Relaxed crystal structures

Eu3BiN (Pm-3m), relaxed in r2SCAN+rVV10:
{"group": "Pm-3m", "cell": {"a": 5.023}, "sites": [["Eu", "3c", 0, 0.5, 0.5], ["Bi", "1a", 0, 0, 0], ["N", "1b", 0.5, 0.5, 0.5]]}

Hf3SnN (Pm-3m), relaxed in r2SCAN+rVV10:
{"group": "Pm-3m", "cell": {"a": 4.445}, "sites": [["Hf", "3c", 0, 0.5, 0.5], ["Sn", "1a", 0, 0, 0], ["N", "1b", 0.5, 0.5, 0.5]]}

Hf3CoN (Cmcm), relaxed in r2SCAN+rVV10:
{"group": "Cmcm", "cell": {"a": 3.228, "b": 11.029, "c": 8.614}, "sites": [["Hf", "4c", 0, 0.0635, 0.25], ["Hf", "8f", 0, 0.3663, 0.0636], ["Co", "4c", 0, 0.7472, 0.25], ["N", "4a", 0, 0, 0]]}

U3BiN (Pm-3m), relaxed in r2SCAN+rVV10:
{"group": "Pm-3m", "cell": {"a": 4.844}, "sites": [["U", "3c", 0, 0.5, 0.5], ["Bi", "1a", 0, 0, 0], ["N", "1b", 0.5, 0.5, 0.5]]}

Hf3SbN (Cmcm), relaxed in r2SCAN+rVV10:
{"group": "Cmcm", "cell": {"a": 3.474, "b": 11.493, "c": 8.665}, "sites": [["Hf", "4c", 0, 0.0444, 0.25], ["Hf", "8f", 0, 0.3736, 0.0483], ["Sb", "4c", 0, 0.7431, 0.25], ["N", "4a", 0, 0, 0]]}

Hf3GeN (Cmcm), relaxed in r2SCAN+rVV10:
{"group": "Cmcm", "cell": {"a": 3.432, "b": 10.98, "c": 8.482}, "sites": [["Hf", "4c", 0, 0.0569, 0.25], ["Hf", "8f", 0, 0.3691, 0.0531], ["Ge", "4c", 0, 0.7464, 0.25], ["N", "4a", 0, 0, 0]]}
